Relaxed structures: Fd-3m TiW(100) [bcc (100)] on I4/mmm WSi2(001)

1 cell of TiW(100) on 2 of WSi2(001), with [01-1] along [110]; the film is strained by +1.0% and +1.0% in the plane and −1.4% along its normal. The learned potential PET-MAD placed the film on the substrate, for up to three pairs of terminations. DFT then relaxed up to 6 Å on each side of the interface, with the rest of the substrate held and the rest of the film rigid, and the same atoms of each slab alone.

The interface (12 Si, 8 Ti and 14 W atoms), relaxed in r2SCAN+rVV10:
34
Lattice="3.2036 3.2036 0 -3.2036 3.2036 0 0 0 35.84" pbc="T T F"
Si -1.596 1.6 6.611
Si -1.596 4.804 6.611
W -3.201 3.203 7.888
W 0.003 3.203 7.888
Si -1.598 1.6 9.138
Si -1.598 4.804 9.138
Si -3.202 3.203 10.443
Si 0.001 3.203 10.443
W -1.602 1.602 11.733
W 1.602 1.602 11.733
Si 0 0 13.026
Si 0 3.203 13.031
Si -1.602 4.804 14.368
Si 1.602 4.805 14.373
W 3.203 3.203 15.646
W 0 3.203 15.656
Si -1.601 4.805 17.036
Si -1.601 1.6 17.058
W -3.202 3.203 18.437
Ti 0.001 3.202 18.404
Ti -1.6 1.601 19.831
W -1.6 4.804 19.87
Ti -3.201 3.203 21.449
W 0.003 3.203 21.437
W -1.599 1.601 23.029
Ti -1.599 4.805 22.994
W -3.201 3.204 24.542
Ti 0.002 3.203 24.543
Ti -1.601 1.603 26.13
W -1.599 4.804 26.094
Ti -3.202 3.201 27.71
W 0.003 3.202 27.69
W -1.596 1.604 29.017
Ti -1.603 4.803 29.254

The strained slab of Fd-3m TiW(100) [bcc (100)] alone (8 Ti and 8 W atoms), relaxed in r2SCAN+rVV10:
16
Lattice="3.2036 3.2036 0 -3.2036 3.2036 0 0 0 24" pbc="T T F"
Ti 0.006 3.206 6.566
W -3.198 3.206 6.823
Ti -1.596 1.605 8.041
W -1.596 4.808 8.111
Ti -3.197 3.207 9.633
W 0.006 3.207 9.65
Ti -1.595 4.809 11.245
W -1.596 1.605 11.251
W -3.197 3.207 12.774
Ti 0.006 3.207 12.774
W -1.596 4.807 14.325
Ti -1.597 1.606 14.361
Ti -3.198 3.205 15.941
W 0.006 3.206 15.921
W -1.593 1.608 17.248
Ti -1.599 4.806 17.486
